Relaxed structures from a DFT study of these cases:
- RuO4 adsorbed on hydroxylated wurtzite ZnO(0001), with 5.6 bridging OH per nm²
- the reaction O-H* + RuO4 → O-RuO3(OH)* on hydroxylated wurtzite ZnO(0001), with 5.6 bridging OH per nm²

They can include metastable forms and reference structures, such as a clean host or a free molecule. Learned potentials proposed many of the starting structures, and made any amorphous part.

A slab (H12O54Zn48), relaxed in r2SCAN+rVV10 with the first 54 atoms held:
114
Lattice="11.174 0 0 -5.587 9.677 0 0 0 30" pbc="T T F"
H 0.863 1.576 6
H 6.45 1.576 6
H 0.863 4.802 6
H 6.45 4.802 6
H 0.863 8.027 6
H 6.45 8.027 6
O 0.86 1.577 6.964
O 6.447 1.577 6.964
O 3.672 3.197 6.997
O 9.259 3.197 6.997
O 0.86 4.803 6.964
O 6.447 4.803 6.964
O -1.915 6.423 6.997
O 3.672 6.423 6.997
O 0.86 8.028 6.964
O 6.447 8.029 6.964
O -1.915 9.648 6.997
O 3.672 9.648 6.997
Zn 4.475 1.585 7.592
Zn 10.062 1.585 7.592
Zn 1.898 3.19 7.626
Zn 7.486 3.19 7.626
Zn -1.112 4.81 7.592
Zn 4.475 4.81 7.592
Zn -3.688 6.416 7.626
Zn 1.898 6.416 7.626
Zn -1.112 8.036 7.592
Zn 4.475 8.036 7.592
Zn -3.688 9.642 7.626
Zn 1.898 9.642 7.626
O 4.606 1.587 9.586
O 10.193 1.587 9.586
O 1.752 3.179 9.559
O 7.339 3.179 9.559
O -0.981 4.812 9.586
O 4.606 4.812 9.586
O 1.752 6.405 9.559
O 7.339 6.405 9.559
O -0.981 8.038 9.586
O 4.606 8.038 9.586
O -3.836 9.63 9.559
O 1.752 9.63 9.559
Zn 3.638 3.2 10.166
Zn 9.225 3.2 10.166
Zn -1.949 6.425 10.166
Zn 3.638 6.425 10.166
Zn -1.949 9.651 10.166
Zn 3.638 9.651 10.166
Zn 0.864 1.565 10.272
Zn 6.451 1.565 10.272
Zn 0.864 4.791 10.272
Zn 6.451 4.79 10.272
Zn 0.864 8.016 10.272
Zn 6.451 8.016 10.272
O 3.612 3.177 12.128
O 9.198 3.218 12.131
O -1.997 6.434 12.12
O 3.593 6.408 12.132
O 3.561 9.648 12.144
O -2.024 9.658 12.103
O 0.86 1.566 12.219
O 6.482 1.575 12.246
O 0.89 4.777 12.234
O 6.48 4.823 12.225
O 0.898 8.018 12.24
O 6.452 8.013 12.225
Zn 4.556 1.549 12.708
Zn 10.129 1.582 12.699
Zn -1.026 4.841 12.707
Zn 4.569 4.797 12.689
Zn 4.547 8.036 12.695
Zn -1.041 8.058 12.671
Zn 1.803 3.149 12.916
Zn 7.386 3.215 12.91
Zn 1.79 6.39 12.929
Zn -3.817 9.628 12.934
Zn 7.389 6.43 12.972
Zn 1.763 9.633 12.986
O 4.557 1.5 14.633
O 10.061 1.61 14.631
O 4.554 4.768 14.621
O -1.017 4.921 14.643
O 4.464 8.036 14.625
O -1.049 8.152 14.566
O 1.85 3.096 14.915
O 7.432 3.271 14.911
O -3.881 9.63 14.897
O 1.802 6.323 14.957
O 7.422 6.455 14.964
O 1.718 9.637 15.074
Zn 3.763 3.132 15.312
Zn -1.835 3.285 15.303
Zn 3.724 6.381 15.318
Zn 6.324 1.685 15.435
Zn 0.761 4.69 15.443
Zn -1.832 6.548 15.404
Zn -1.99 9.64 15.445
Zn 3.678 9.66 15.356
Zn 0.679 7.926 15.476
Zn 0.655 1.542 15.551
Zn 6.305 4.852 15.559
Zn 6.238 8.034 15.559
O 5.37 3.104 16.669
O -0.232 3.284 16.656
O 5.299 6.403 16.678
O 5.251 9.665 16.704
O -0.42 6.865 16.822
O -1.369 9.45 17.241
H -0.777 7.611 17.345
H 5.247 2.91 17.603
H -0.333 3.441 17.598
H 5.193 6.386 17.633
H 10.729 0.012 17.658
H 3.7 0.209 17.921

A slab (H12O58RuZn48), relaxed in r2SCAN+rVV10 with the first 54 atoms held:
119
Lattice="11.174 0 0 -5.587 9.677 0 0 0 30" pbc="T T F"
H 0.863 1.576 6
H 6.45 1.576 6
H 0.863 4.802 6
H 6.45 4.802 6
H 0.863 8.027 6
H 6.45 8.027 6
O 0.86 1.577 6.964
O 6.447 1.577 6.964
O 3.672 3.197 6.997
O 9.259 3.197 6.997
O 0.86 4.803 6.964
O 6.447 4.803 6.964
O -1.915 6.423 6.997
O 3.672 6.423 6.997
O 0.86 8.028 6.964
O 6.447 8.029 6.964
O -1.915 9.648 6.997
O 3.672 9.648 6.997
Zn 4.475 1.585 7.592
Zn 10.062 1.585 7.592
Zn 1.898 3.19 7.626
Zn 7.486 3.19 7.626
Zn -1.112 4.81 7.592
Zn 4.475 4.81 7.592
Zn -3.688 6.416 7.626
Zn 1.898 6.416 7.626
Zn -1.112 8.036 7.592
Zn 4.475 8.036 7.592
Zn -3.688 9.642 7.626
Zn 1.898 9.642 7.626
O 4.606 1.587 9.586
O 10.193 1.587 9.586
O 1.752 3.179 9.559
O 7.339 3.179 9.559
O -0.981 4.812 9.586
O 4.606 4.812 9.586
O 1.752 6.405 9.559
O 7.339 6.405 9.559
O -0.981 8.038 9.586
O 4.606 8.038 9.586
O -3.836 9.63 9.559
O 1.752 9.63 9.559
Zn 3.638 3.2 10.166
Zn 9.225 3.2 10.166
Zn -1.949 6.425 10.166
Zn 3.638 6.425 10.166
Zn -1.949 9.651 10.166
Zn 3.638 9.651 10.166
Zn 0.864 1.565 10.272
Zn 6.451 1.565 10.272
Zn 0.864 4.791 10.272
Zn 6.451 4.79 10.272
Zn 0.864 8.016 10.272
Zn 6.451 8.016 10.272
O 9.211 3.248 12.148
O -1.982 6.425 12.132
O 3.601 6.393 12.121
O -1.997 9.623 12.129
O 3.595 9.66 12.126
O 0.873 1.583 12.214
O 3.611 3.144 12.151
O 0.863 4.772 12.243
O 6.446 4.803 12.211
O 0.931 8.034 12.221
O 6.438 8.034 12.203
O 6.451 1.598 12.251
Zn 10.143 1.598 12.696
Zn 4.545 4.782 12.721
Zn -0.991 8.03 12.68
Zn 4.536 8.025 12.697
Zn 4.542 1.527 12.781
Zn -1.024 4.855 12.815
Zn 1.799 3.165 12.944
Zn 7.393 3.224 12.9
Zn 1.796 6.384 12.909
Zn 7.356 6.426 12.878
Zn -3.826 9.638 12.905
Zn 1.799 9.668 12.931
O 10.087 1.616 14.618
O -0.868 8.027 14.594
O 4.472 8.01 14.617
O 4.502 4.735 14.652
O 4.522 1.376 14.752
O -1.041 4.979 14.796
O 7.319 6.444 14.826
O 1.844 3.106 14.944
O 7.435 3.294 14.9
O 1.808 6.315 14.881
O -3.873 9.63 14.863
O 7.396 0.08 14.95
Zn -1.838 3.259 15.343
Zn 6.359 1.698 15.419
Zn 3.749 3.085 15.363
Zn 3.739 6.386 15.388
Zn -1.987 6.598 15.363
Zn 0.905 8.026 15.412
Zn -1.999 9.437 15.366
Zn 3.73 9.65 15.367
Zn 0.784 4.697 15.539
Zn 6.289 4.839 15.535
Zn 6.246 8.021 15.54
Zn 0.666 1.536 15.571
O 5.373 3.047 16.674
O -0.281 3.136 16.672
O 5.438 6.33 16.694
O 5.315 9.623 16.687
O -2.155 8.004 16.844
O 2.983 7.589 17.148
O 0.616 8.088 17.339
H -0.331 7.938 17.515
H -2.877 7.989 17.48
H 5.285 2.975 17.628
H -0.313 3.283 17.622
O 0.904 5.524 17.554
H 5.22 6.221 17.627
H 5.137 9.593 17.631
Ru 2.012 6.662 18.244
O 3.257 5.595 18.755
O 1.505 7.39 19.673
